Relaxed structures from a DFT study of an adlayer of SiH3 on Ni/Si-terminated NiSi(111)

They can include metastable forms and reference structures, such as a clean host or a free molecule. Learned potentials proposed many of the starting structures, and made any amorphous part.

A slab (H18Ni42Si54), relaxed in rev-vdW-DF2 with the first 51 atoms held:
114
Lattice="12.2077 0 0 -3.6401 9.4845 0 0 0 25" pbc="T T F"
Si 10.925 0.632 6
Si 5.643 3.794 6
Si 0.36 6.955 6
Ni 10.224 2.833 6.214
Ni 4.942 5.995 6.214
Ni -0.341 9.156 6.214
Si 5.426 0.475 6.349
Si 0.144 3.637 6.349
Si 7.069 6.798 6.349
Si 1.746 1.488 6.425
Si 8.671 4.65 6.425
Si 3.389 7.811 6.425
Ni 3.874 2.291 6.56
Ni -1.409 5.453 6.56
Ni 5.516 8.614 6.56
Si 8.455 1.331 6.774
Si 3.172 4.492 6.774
Si -2.11 7.654 6.774
Ni 6.365 2.25 7.511
Ni 1.083 5.412 7.511
Ni 8.008 8.573 7.511
Ni -0.119 1.743 7.78
Ni 6.806 4.905 7.78
Ni 1.523 8.066 7.78
Si 9.998 2.662 8.517
Si 4.716 5.824 8.517
Si -0.567 8.985 8.517
Ni 2.372 1.702 8.731
Ni 9.297 4.863 8.731
Ni 4.015 8.025 8.731
Si 6.102 0.357 8.942
Si 4.499 2.505 8.866
Si 0.82 3.518 8.942
Si -0.783 5.667 8.866
Si 7.745 6.68 8.942
Si 6.142 8.828 8.866
Ni 8.229 1.16 9.077
Ni 2.947 4.321 9.077
Ni -2.336 7.483 9.077
Si 0.603 0.2 9.291
Si 7.528 3.361 9.291
Si 2.246 6.522 9.291
Ni 10.721 1.119 10.028
Ni 5.438 4.28 10.028
Ni 0.156 7.441 10.028
Ni 4.236 0.612 10.296
Ni -1.046 3.773 10.296
Ni 5.879 6.934 10.296
Si 2.147 1.531 11.033
Si 9.072 4.692 11.033
Si 3.789 7.854 11.033
Ni 6.699 0.572 11.249
Ni 1.422 3.71 11.226
Ni 8.356 6.889 11.206
Si 8.861 1.376 11.391
Si 5.164 2.393 11.428
Si 3.569 4.536 11.388
Si -1.71 7.714 11.398
Si -0.132 5.557 11.457
Si 6.826 8.702 11.511
Ni 0.366 0.01 11.586
Ni 7.315 3.192 11.618
Ni 2.001 6.319 11.583
Si 6.575 5.37 11.815
Si -0.372 2.24 11.851
Si 1.351 8.537 11.853
Ni 2.905 0.003 12.59
Ni 9.757 3.18 12.612
Ni 4.505 6.333 12.56
Ni 3.251 2.641 12.805
Ni -2.033 5.834 12.791
Ni 4.932 8.956 12.797
Si 8.101 6.562 13.513
Si 6.523 0.334 13.627
Ni 5.688 2.534 13.637
Si 1.234 3.596 13.577
Si 1.071 0.716 13.682
Ni 0.429 5.798 13.781
Si 9.489 1.204 13.941
Si 2.626 6.483 13.865
Ni 7.536 8.87 13.893
Si 7.853 3.026 14.01
Si 4.129 4.418 13.956
Si -1.169 7.635 13.953
Ni 6.322 5.14 14.094
Ni -0.6 2.115 14.165
Ni 1.105 8.281 14.167
Si 4.081 1.063 14.347
Si -1.273 4.361 14.294
Si 5.644 7.413 14.306
Si -2.965 8.29 15.463
H 7.57 8.851 15.451
H 6.226 5.239 15.72
H -0.434 1.868 15.825
Si 0.632 6.684 15.894
H 1.107 8.242 15.851
Si 7.47 4.219 15.975
H 8.908 7.014 16.185
Si -1.121 3.227 16.31
H -2.571 9.284 16.525
Si 3.486 1.608 16.574
H 2.199 2.372 16.599
Si 5.041 7.693 16.57
H 8.5 5.052 16.657
H 1.723 6.103 16.741
H -0.588 6.788 16.764
H 4.446 9.053 16.78
H 6.812 3.317 16.969
H 4.08 6.649 17.042
H 4.558 2.501 17.115
H 9.878 2.769 17.054
H -0.078 3.758 17.238
H 6.283 7.581 17.401
H 3.372 0.415 17.468

A slab (H18Ni42Si54), relaxed in rev-vdW-DF2 with the first 51 atoms held:
114
Lattice="12.2077 0 0 -3.6401 9.4845 0 0 0 25" pbc="T T F"
Si 10.925 0.632 6
Si 5.643 3.794 6
Si 0.36 6.955 6
Ni 10.224 2.833 6.214
Ni 4.942 5.995 6.214
Ni -0.341 9.156 6.214
Si 5.426 0.475 6.349
Si 0.144 3.637 6.349
Si 7.069 6.798 6.349
Si 1.746 1.488 6.425
Si 8.671 4.65 6.425
Si 3.389 7.811 6.425
Ni 3.874 2.291 6.56
Ni -1.409 5.453 6.56
Ni 5.516 8.614 6.56
Si 8.455 1.331 6.774
Si 3.172 4.492 6.774
Si -2.11 7.654 6.774
Ni 6.365 2.25 7.511
Ni 1.083 5.412 7.511
Ni 8.008 8.573 7.511
Ni -0.119 1.743 7.78
Ni 6.806 4.905 7.78
Ni 1.523 8.066 7.78
Si 9.998 2.662 8.517
Si 4.716 5.824 8.517
Si -0.567 8.985 8.517
Ni 2.372 1.702 8.731
Ni 9.297 4.863 8.731
Ni 4.015 8.025 8.731
Si 6.102 0.357 8.942
Si 4.499 2.505 8.866
Si 0.82 3.518 8.942
Si -0.783 5.667 8.866
Si 7.745 6.68 8.942
Si 6.142 8.828 8.866
Ni 8.229 1.16 9.077
Ni 2.947 4.321 9.077
Ni -2.336 7.483 9.077
Si 0.603 0.2 9.291
Si 7.528 3.361 9.291
Si 2.246 6.522 9.291
Ni 10.721 1.119 10.028
Ni 5.438 4.28 10.028
Ni 0.156 7.441 10.028
Ni 4.236 0.612 10.296
Ni -1.046 3.773 10.296
Ni 5.879 6.934 10.296
Si 2.147 1.531 11.033
Si 9.072 4.692 11.033
Si 3.789 7.854 11.033
Ni 6.714 0.576 11.208
Ni 1.427 3.736 11.226
Ni 8.348 6.887 11.23
Si 8.863 1.39 11.424
Si 5.164 2.392 11.436
Si 3.576 4.557 11.376
Si -0.124 5.561 11.411
Si -1.709 7.715 11.418
Si 6.786 8.713 11.448
Ni 0.371 0.002 11.529
Ni 7.305 3.169 11.528
Ni 2.032 6.371 11.6
Si 1.315 8.56 11.835
Si -0.334 2.224 11.873
Si 6.584 5.385 11.868
Ni 4.489 6.343 12.609
Ni 9.743 3.147 12.682
Ni -0.834 9.464 12.698
Ni 3.26 2.644 12.764
Ni -2.026 5.862 12.804
Ni 4.877 9.034 12.831
Si 6.493 0.405 13.572
Ni 5.733 2.597 13.639
Si 1.26 3.555 13.575
Ni 0.442 5.771 13.601
Si 8.156 6.718 13.591
Ni 7.379 8.933 13.641
Si 0.882 0.312 13.806
Si 7.799 3.472 13.805
Si 4.196 4.37 13.934
Si 2.601 6.255 13.992
Si 9.474 1.223 14.14
Si -1.1 7.537 14.146
Ni 1.114 8.321 14.085
Ni -0.533 2.033 14.184
Si -1.174 4.325 14.242
Ni 6.36 5.19 14.167
Si 4.088 1.117 14.308
Si 5.714 7.492 14.26
H 1.004 8.449 15.707
H 6.51 5.001 15.833
H -0.423 1.859 15.868
Si 2.185 7.368 15.987
H 7.125 0.778 16.3
Si 8.49 1.381 16.303
Si -0.668 3.387 16.293
Si 5.865 6.393 16.292
Si -1.972 7.482 16.364
H 9.52 6.171 16.519
Si 3.602 1.625 16.559
H 3.474 3.114 16.686
H 3.211 8.15 16.728
H -2.946 8.569 16.687
H 8.325 2.793 16.778
H 0.652 3.837 16.823
H 1.474 6.453 16.931
H 2.325 1.004 17.036
H 4.643 5.979 17.043
H 6.918 6.914 17.21
H 9.335 0.641 17.304
H 10.544 3.256 17.392
H -0.876 7.534 17.388
H 4.71 1.158 17.451

A slab (H18Ni42Si54), relaxed in rev-vdW-DF2 with the first 51 atoms held:
114
Lattice="12.2077 0 0 -3.6401 9.4845 0 0 0 25" pbc="T T F"
Si 10.925 0.632 6
Si 5.643 3.794 6
Si 0.36 6.955 6
Ni 10.224 2.833 6.214
Ni 4.942 5.995 6.214
Ni -0.341 9.156 6.214
Si 5.426 0.475 6.349
Si 0.144 3.637 6.349
Si 7.069 6.798 6.349
Si 1.746 1.488 6.425
Si 8.671 4.65 6.425
Si 3.389 7.811 6.425
Ni 3.874 2.291 6.56
Ni -1.409 5.453 6.56
Ni 5.516 8.614 6.56
Si 8.455 1.331 6.774
Si 3.172 4.492 6.774
Si -2.11 7.654 6.774
Ni 6.365 2.25 7.511
Ni 1.083 5.412 7.511
Ni 8.008 8.573 7.511
Ni -0.119 1.743 7.78
Ni 6.806 4.905 7.78
Ni 1.523 8.066 7.78
Si 9.998 2.662 8.517
Si 4.716 5.824 8.517
Si -0.567 8.985 8.517
Ni 2.372 1.702 8.731
Ni 9.297 4.863 8.731
Ni 4.015 8.025 8.731
Si 6.102 0.357 8.942
Si 4.499 2.505 8.866
Si 0.82 3.518 8.942
Si -0.783 5.667 8.866
Si 7.745 6.68 8.942
Si 6.142 8.828 8.866
Ni 8.229 1.16 9.077
Ni 2.947 4.321 9.077
Ni -2.336 7.483 9.077
Si 0.603 0.2 9.291
Si 7.528 3.361 9.291
Si 2.246 6.522 9.291
Ni 10.721 1.119 10.028
Ni 5.438 4.28 10.028
Ni 0.156 7.441 10.028
Ni 4.236 0.612 10.296
Ni -1.046 3.773 10.296
Ni 5.879 6.934 10.296
Si 2.147 1.531 11.033
Si 9.072 4.692 11.033
Si 3.789 7.854 11.033
Ni 6.698 0.553 11.258
Ni 1.415 3.715 11.258
Ni 8.34 6.877 11.258
Si 8.853 1.385 11.375
Si 3.571 4.547 11.375
Si -1.712 7.708 11.375
Si 5.141 2.389 11.468
Si -0.142 5.55 11.468
Si 6.783 8.712 11.468
Ni 7.276 3.154 11.581
Ni 1.993 6.316 11.581
Ni -3.29 9.477 11.581
Si -0.33 2.21 11.843
Si 6.595 5.371 11.843
Si 1.312 8.533 11.843
Ni 2.893 0.026 12.569
Ni 9.818 3.188 12.569
Ni 4.536 6.349 12.569
Ni 3.252 2.662 12.812
Ni -2.031 5.823 12.811
Ni 4.894 8.985 12.811
Si 6.484 0.331 13.63
Si 1.201 3.493 13.63
Si 8.126 6.654 13.63
Si 0.962 0.212 13.834
Ni 5.717 2.59 13.776
Si 7.887 3.374 13.834
Ni 0.435 5.752 13.776
Si 2.604 6.535 13.834
Ni 7.36 8.914 13.776
Si 9.36 1.315 13.902
Si 4.077 4.476 13.902
Si -1.205 7.638 13.902
Ni -0.575 1.972 14.146
Ni 6.351 5.134 14.146
Ni 1.068 8.295 14.146
Si 4.028 1.114 14.354
Si -1.255 4.275 14.354
Si 5.671 7.437 14.354
H -0.557 1.945 15.817
H 6.368 5.106 15.817
H 1.085 8.267 15.817
Si 11.16 0.383 15.862
Si 5.877 3.544 15.862
Si 0.595 6.705 15.862
Si 3.239 1.138 16.585
Si 10.164 4.301 16.585
Si 4.882 7.462 16.585
H 9.912 0.529 16.68
H 4.629 3.691 16.68
H -0.653 6.851 16.679
H 6.942 3.001 16.764
H 9.324 3.093 16.847
H 1.66 6.162 16.763
H 4.043 6.253 16.848
H 8.585 9.324 16.764
H -1.239 9.414 16.848
H 2.428 2.361 16.884
H 9.355 5.524 16.884
H 4.071 8.684 16.884
H 4.422 1.086 17.502
H -0.861 4.247 17.502
H 6.065 7.41 17.502

A slab (H21Ni42Si55), relaxed in rev-vdW-DF2 with the first 51 atoms held:
118
Lattice="12.2077 0 0 -3.6401 9.4845 0 0 0 25" pbc="T T F"
Si 10.925 0.632 6
Si 5.643 3.794 6
Si 0.36 6.955 6
Ni 10.224 2.833 6.214
Ni 4.942 5.995 6.214
Ni -0.341 9.156 6.214
Si 5.426 0.475 6.349
Si 0.144 3.637 6.349
Si 7.069 6.798 6.349
Si 1.746 1.488 6.425
Si 8.671 4.65 6.425
Si 3.389 7.811 6.425
Ni 3.874 2.291 6.56
Ni -1.409 5.453 6.56
Ni 5.516 8.614 6.56
Si 8.455 1.331 6.774
Si 3.172 4.492 6.774
Si -2.11 7.654 6.774
Ni 6.365 2.25 7.511
Ni 1.083 5.412 7.511
Ni 8.008 8.573 7.511
Ni -0.119 1.743 7.78
Ni 6.806 4.905 7.78
Ni 1.523 8.066 7.78
Si 9.998 2.662 8.517
Si 4.716 5.824 8.517
Si -0.567 8.985 8.517
Ni 2.372 1.702 8.731
Ni 9.297 4.863 8.731
Ni 4.015 8.025 8.731
Si 6.102 0.357 8.942
Si 4.499 2.505 8.866
Si 0.82 3.518 8.942
Si -0.783 5.667 8.866
Si 7.745 6.68 8.942
Si 6.142 8.828 8.866
Ni 8.229 1.16 9.077
Ni 2.947 4.321 9.077
Ni -2.336 7.483 9.077
Si 0.603 0.2 9.291
Si 7.528 3.361 9.291
Si 2.246 6.522 9.291
Ni 10.721 1.119 10.028
Ni 5.438 4.28 10.028
Ni 0.156 7.441 10.028
Ni 4.236 0.612 10.296
Ni -1.046 3.773 10.296
Ni 5.879 6.934 10.296
Si 2.147 1.531 11.033
Si 9.072 4.692 11.033
Si 3.789 7.854 11.033
Ni 1.425 3.71 11.218
Ni 8.36 6.89 11.19
Ni 6.695 0.577 11.257
Si 8.855 1.382 11.38
Si 5.152 2.4 11.423
Si 3.567 4.534 11.404
Si -1.707 7.716 11.389
Si -0.132 5.555 11.457
Si 6.823 8.705 11.497
Ni 0.369 0.011 11.586
Ni 7.313 3.196 11.617
Ni 1.996 6.311 11.556
Si 6.571 5.377 11.823
Si 1.339 8.536 11.838
Si -0.362 2.243 11.851
Ni 2.894 0.015 12.591
Ni 9.773 3.188 12.598
Ni 4.461 6.29 12.654
Ni 3.259 2.665 12.826
Ni -2.022 5.843 12.791
Ni 4.93 8.953 12.797
Si 8.119 6.586 13.488
Si 6.515 0.319 13.632
Ni 5.712 2.517 13.627
Si 1.251 3.598 13.575
Si 1.067 0.718 13.692
Ni 0.461 5.803 13.773
Si 2.581 6.672 13.788
Ni 7.525 8.883 13.841
Si 9.493 1.217 13.913
Si 7.87 3.043 13.997
Si -1.207 7.653 13.954
Si 4.204 4.348 14.093
Ni 6.381 5.182 14.102
Ni 1.037 8.333 14.137
Ni -0.6 2.116 14.161
Si -1.249 4.366 14.289
Si 5.614 7.425 14.338
Si 4.041 1.115 14.38
H 7.476 8.821 15.388
Si -3.043 8.306 15.45
H 6.337 5.289 15.734
H -0.447 1.849 15.815
H 1.1 8.291 15.785
Si 0.598 6.737 15.856
Si 7.561 4.241 15.964
H 8.846 7.015 16.151
Si -1.107 3.223 16.302
Si 3.66 4.494 16.378
H 9.05 0.17 16.506
Si 5.014 8.203 16.505
H -2.785 9.308 16.541
H 8.614 5.07 16.613
Si 3.555 1.003 16.717
H 2.25 4.135 16.697
H -0.649 6.806 16.69
H 1.68 6.306 16.785
H 3.552 8.15 16.814
H 3.959 5.858 16.904
H 9.886 2.782 17.047
H 6.94 3.337 16.979
H 4.566 3.567 17.123
H -0.584 9.137 17.088
H 2.548 1.981 17.222
H -0.057 3.731 17.234
H 4.871 1.196 17.404
H 5.782 7.513 17.59

A slab (H21Ni42Si55), relaxed in rev-vdW-DF2 with the first 51 atoms held:
118
Lattice="12.2077 0 0 -3.6401 9.4845 0 0 0 25" pbc="T T F"
Si 10.925 0.632 6
Si 5.643 3.794 6
Si 0.36 6.955 6
Ni 10.224 2.833 6.214
Ni 4.942 5.995 6.214
Ni -0.341 9.156 6.214
Si 5.426 0.475 6.349
Si 0.144 3.637 6.349
Si 7.069 6.798 6.349
Si 1.746 1.488 6.425
Si 8.671 4.65 6.425
Si 3.389 7.811 6.425
Ni 3.874 2.291 6.56
Ni -1.409 5.453 6.56
Ni 5.516 8.614 6.56
Si 8.455 1.331 6.774
Si 3.172 4.492 6.774
Si -2.11 7.654 6.774
Ni 6.365 2.25 7.511
Ni 1.083 5.412 7.511
Ni 8.008 8.573 7.511
Ni -0.119 1.743 7.78
Ni 6.806 4.905 7.78
Ni 1.523 8.066 7.78
Si 9.998 2.662 8.517
Si 4.716 5.824 8.517
Si -0.567 8.985 8.517
Ni 2.372 1.702 8.731
Ni 9.297 4.863 8.731
Ni 4.015 8.025 8.731
Si 6.102 0.357 8.942
Si 4.499 2.505 8.866
Si 0.82 3.518 8.942
Si -0.783 5.667 8.866
Si 7.745 6.68 8.942
Si 6.142 8.828 8.866
Ni 8.229 1.16 9.077
Ni 2.947 4.321 9.077
Ni -2.336 7.483 9.077
Si 0.603 0.2 9.291
Si 7.528 3.361 9.291
Si 2.246 6.522 9.291
Ni 10.721 1.119 10.028
Ni 5.438 4.28 10.028
Ni 0.156 7.441 10.028
Ni 4.236 0.612 10.296
Ni -1.046 3.773 10.296
Ni 5.879 6.934 10.296
Si 2.147 1.531 11.033
Si 9.072 4.692 11.033
Si 3.789 7.854 11.033
Ni 6.718 0.584 11.22
Ni 1.437 3.738 11.216
Ni 8.352 6.895 11.219
Si 8.858 1.384 11.407
Si 5.165 2.394 11.405
Si 3.58 4.583 11.373
Si -0.123 5.557 11.415
Si -1.711 7.713 11.419
Si 6.788 8.713 11.45
Ni 0.37 0.005 11.532
Ni 7.307 3.208 11.575
Ni 2.035 6.38 11.599
Si 6.583 5.402 11.821
Si 1.321 8.569 11.825
Si -0.331 2.225 11.877
Ni 9.744 3.133 12.675
Ni 4.474 6.367 12.651
Ni -0.835 9.467 12.682
Ni 3.266 2.65 12.752
Ni -2.047 5.858 12.828
Ni 4.898 9.005 12.835
Si 6.518 0.402 13.586
Ni 5.693 2.574 13.605
Si 1.27 3.572 13.552
Ni 0.442 5.781 13.588
Si 8.128 6.718 13.574
Ni 7.391 8.912 13.638
Si 0.887 0.294 13.819
Si 7.819 3.18 13.909
Si 4.172 4.386 13.912
Si 2.588 6.284 14.02
Si 9.512 1.172 14.139
Ni 6.352 5.157 14.054
Si -1.114 7.543 14.122
Ni 1.09 8.334 14.06
Ni -0.497 2.042 14.18
Si -1.175 4.319 14.239
Si 4.067 1.114 14.304
Si 5.716 7.473 14.362
H 6.189 5.213 15.646
H 0.901 8.491 15.651
H -0.308 1.938 15.9
Si 7.474 4.258 15.937
Si 2.091 7.429 15.986
Si -0.414 3.489 16.269
Si 9.028 1.304 16.445
Si -1.811 7.565 16.391
Si 3.634 1.753 16.539
H 0.988 3.931 16.526
H 3.89 3.23 16.626
H 8.52 5.101 16.58
H 8.941 7.836 16.581
Si 5.484 7.207 16.738
H 3.027 8.315 16.725
H 7.65 0.861 16.819
H 9.14 2.737 16.86
H 6.743 3.433 16.942
H 1.363 6.545 16.946
H 2.223 1.514 16.972
H 4.587 6.031 16.994
H -1.506 6.217 16.976
H 10.075 0.59 17.243
H 6.855 6.877 17.239
H -1.032 8.567 17.184
H 4.558 1.051 17.487
H -1.181 3.494 17.545
H 4.977 8.323 17.577

A slab (H21Ni42Si55), relaxed in rev-vdW-DF2 with the first 51 atoms held:
118
Lattice="12.2077 0 0 -3.6401 9.4845 0 0 0 25" pbc="T T F"
Si 10.925 0.632 6
Si 5.643 3.794 6
Si 0.36 6.955 6
Ni 10.224 2.833 6.214
Ni 4.942 5.995 6.214
Ni -0.341 9.156 6.214
Si 5.426 0.475 6.349
Si 0.144 3.637 6.349
Si 7.069 6.798 6.349
Si 1.746 1.488 6.425
Si 8.671 4.65 6.425
Si 3.389 7.811 6.425
Ni 3.874 2.291 6.56
Ni -1.409 5.453 6.56
Ni 5.516 8.614 6.56
Si 8.455 1.331 6.774
Si 3.172 4.492 6.774
Si -2.11 7.654 6.774
Ni 6.365 2.25 7.511
Ni 1.083 5.412 7.511
Ni 8.008 8.573 7.511
Ni -0.119 1.743 7.78
Ni 6.806 4.905 7.78
Ni 1.523 8.066 7.78
Si 9.998 2.662 8.517
Si 4.716 5.824 8.517
Si -0.567 8.985 8.517
Ni 2.372 1.702 8.731
Ni 9.297 4.863 8.731
Ni 4.015 8.025 8.731
Si 6.102 0.357 8.942
Si 4.499 2.505 8.866
Si 0.82 3.518 8.942
Si -0.783 5.667 8.866
Si 7.745 6.68 8.942
Si 6.142 8.828 8.866
Ni 8.229 1.16 9.077
Ni 2.947 4.321 9.077
Ni -2.336 7.483 9.077
Si 0.603 0.2 9.291
Si 7.528 3.361 9.291
Si 2.246 6.522 9.291
Ni 10.721 1.119 10.028
Ni 5.438 4.28 10.028
Ni 0.156 7.441 10.028
Ni 4.236 0.612 10.296
Ni -1.046 3.773 10.296
Ni 5.879 6.934 10.296
Si 2.147 1.531 11.033
Si 9.072 4.692 11.033
Si 3.789 7.854 11.033
Ni 6.703 0.571 11.23
Ni 1.421 3.712 11.217
Ni 8.361 6.887 11.193
Si 8.86 1.374 11.411
Si 5.156 2.391 11.423
Si 3.566 4.549 11.375
Si -1.71 7.712 11.397
Si -0.123 5.562 11.453
Si 6.809 8.702 11.521
Ni 0.357 0.004 11.585
Ni 7.307 3.185 11.57
Ni 2.005 6.333 11.583
Si 6.578 5.375 11.799
Si -0.366 2.24 11.873
Si 1.35 8.547 11.853
Ni 4.509 6.345 12.545
Ni 2.89 0.008 12.598
Ni 9.722 3.141 12.703
Ni 3.248 2.66 12.788
Ni -2.02 5.824 12.793
Ni 4.935 9.007 12.84
Si 8.108 6.565 13.484
Si 6.521 0.386 13.6
Ni 5.674 2.583 13.627
Si 1.253 3.635 13.563
Si 1.038 0.657 13.7
Ni 0.457 5.857 13.755
Si 7.79 3.237 13.921
Si 4.123 4.441 13.944
Si 2.643 6.536 13.865
Ni 7.505 8.835 13.906
Si -1.177 7.638 13.957
Ni 6.322 5.189 14.065
Si 9.505 1.173 14.152
Ni -0.56 2.115 14.189
Ni 1.1 8.334 14.153
Si 4.074 1.103 14.335
Si -1.196 4.372 14.303
Si 5.512 7.438 14.359
Si -3.013 8.217 15.462
H 7.489 8.761 15.454
H 6.337 5.409 15.673
H 1.085 8.317 15.834
H -0.441 1.861 15.882
Si 0.664 6.738 15.875
Si 7.366 4.208 15.992
H 8.887 6.906 16.133
Si -0.582 3.391 16.319
Si 8.707 1.158 16.384
H 7.26 0.794 16.452
Si 3.724 1.649 16.602
Si 4.767 7.115 16.611
H -2.668 9.18 16.564
H 3.527 3.133 16.7
H 0.8 3.793 16.718
H 8.452 4.908 16.739
H 4.227 5.723 16.719
H 1.775 6.207 16.726
H -0.556 6.792 16.753
H 6.502 3.409 16.905
H 8.859 2.469 17.085
H 3.733 8.053 17.138
H 9.518 0.189 17.194
H 2.564 0.965 17.249
H 4.964 1.273 17.349
H 10.748 3.316 17.517
H 5.991 7.188 17.473

A slab (H21Ni42Si55), relaxed in rev-vdW-DF2 with the first 51 atoms held:
118
Lattice="12.2077 0 0 -3.6401 9.4845 0 0 0 25" pbc="T T F"
Si 10.925 0.632 6
Si 5.643 3.794 6
Si 0.36 6.955 6
Ni 10.224 2.833 6.214
Ni 4.942 5.995 6.214
Ni -0.341 9.156 6.214
Si 5.426 0.475 6.349
Si 0.144 3.637 6.349
Si 7.069 6.798 6.349
Si 1.746 1.488 6.425
Si 8.671 4.65 6.425
Si 3.389 7.811 6.425
Ni 3.874 2.291 6.56
Ni -1.409 5.453 6.56
Ni 5.516 8.614 6.56
Si 8.455 1.331 6.774
Si 3.172 4.492 6.774
Si -2.11 7.654 6.774
Ni 6.365 2.25 7.511
Ni 1.083 5.412 7.511
Ni 8.008 8.573 7.511
Ni -0.119 1.743 7.78
Ni 6.806 4.905 7.78
Ni 1.523 8.066 7.78
Si 9.998 2.662 8.517
Si 4.716 5.824 8.517
Si -0.567 8.985 8.517
Ni 2.372 1.702 8.731
Ni 9.297 4.863 8.731
Ni 4.015 8.025 8.731
Si 6.102 0.357 8.942
Si 4.499 2.505 8.866
Si 0.82 3.518 8.942
Si -0.783 5.667 8.866
Si 7.745 6.68 8.942
Si 6.142 8.828 8.866
Ni 8.229 1.16 9.077
Ni 2.947 4.321 9.077
Ni -2.336 7.483 9.077
Si 0.603 0.2 9.291
Si 7.528 3.361 9.291
Si 2.246 6.522 9.291
Ni 10.721 1.119 10.028
Ni 5.438 4.28 10.028
Ni 0.156 7.441 10.028
Ni 4.236 0.612 10.296
Ni -1.046 3.773 10.296
Ni 5.879 6.934 10.296
Si 2.147 1.531 11.033
Si 9.072 4.692 11.033
Si 3.789 7.854 11.033
Ni 1.427 3.718 11.23
Ni 8.361 6.897 11.196
Ni 6.693 0.572 11.265
Si 8.85 1.397 11.375
Si 5.151 2.4 11.421
Si 3.576 4.547 11.415
Si -1.699 7.712 11.416
Si 6.802 8.713 11.423
Ni 0.379 0.006 11.513
Si -0.15 5.549 11.483
Ni 1.985 6.308 11.532
Ni 7.31 3.201 11.617
Si 6.612 5.394 11.824
Si 1.294 8.537 11.844
Si -0.34 2.228 11.858
Ni 9.786 3.19 12.6
Ni 4.505 6.298 12.688
Ni -0.825 9.479 12.69
Ni 3.265 2.681 12.819
Ni 4.896 8.962 12.781
Ni -2.029 5.882 12.857
Si 6.503 0.341 13.633
Ni 5.719 2.533 13.622
Si 1.242 3.532 13.593
Si 8.144 6.736 13.557
Ni 7.386 8.937 13.599
Si 2.592 6.752 13.687
Si 0.872 0.367 13.771
Ni 0.505 5.79 13.776
Si 9.479 1.219 13.914
Si 7.88 3.063 13.987
Si 4.234 4.363 14.086
Ni 6.447 5.149 14.083
Ni 1.029 8.349 14.136
Ni -0.575 2.045 14.159
Si -1.227 7.612 14.158
Si -1.209 4.336 14.285
Si 5.771 7.437 14.315
Si 4.029 1.142 14.367
H 6.372 5.269 15.72
H -0.445 1.789 15.815
Si 1.03 6.704 15.824
H 1.156 8.336 15.771
H 8.475 7.052 15.921
Si 7.573 4.213 15.981
Si -2.478 7.818 16.233
Si -1.066 3.185 16.294
Si 3.752 4.437 16.394
H 2.343 6.548 16.511
Si 5.4 8.139 16.549
H 9.592 0.047 16.645
H -2.954 9.197 16.578
Si 3.559 0.98 16.698
H 8.623 5.016 16.665
H 2.33 4.196 16.78
H 0 6.486 16.883
H 3.946 8.214 16.898
H 9.921 2.772 17.046
H 4.583 3.349 16.995
H 6.931 3.297 16.969
H 4.249 5.695 17.027
H -0.594 9.088 16.975
H -0.002 3.672 17.22
H 2.539 1.91 17.268
H 4.858 1.079 17.433
H -1.913 7.188 17.473
H 6.113 7.289 17.553
